Relaxed structures from a DFT study of gaseous BiF3; name: bismuth trifluoride

They can include metastable forms and fragments. An ion may have rearranged or come apart. Learned potentials proposed many of the starting structures.

The neutral form of BiF3 (1 Bi and 3 F atoms, singlet), relaxed in ωB97X-D3(BJ):
4
pbc="F F F"
Bi -0.637 -0.033 -0.447
F 1.029 -0.999 -0.939
F 0.27 1.691 -0.052
F -0.662 -0.659 1.439

The cation of BiF3 (1 Bi and 3 F atoms, charge +1, doublet), relaxed in ωB97X-D3(BJ):
4
pbc="F F F"
Bi -0.36 -0.123 -0.428
F 1.394 -0.955 -0.646
F -0.021 1.792 -0.24
F -1.013 -0.714 1.315

The anion of BiF3 (1 Bi and 3 F atoms, charge -1, doublet), relaxed in ωB97X-D3(BJ):
4
pbc="F F F"
Bi -0.004 0.007 0.01
F 1.009 -1.282 -1.408
F 0.092 2.164 -0.268
F -1.098 -0.889 1.666
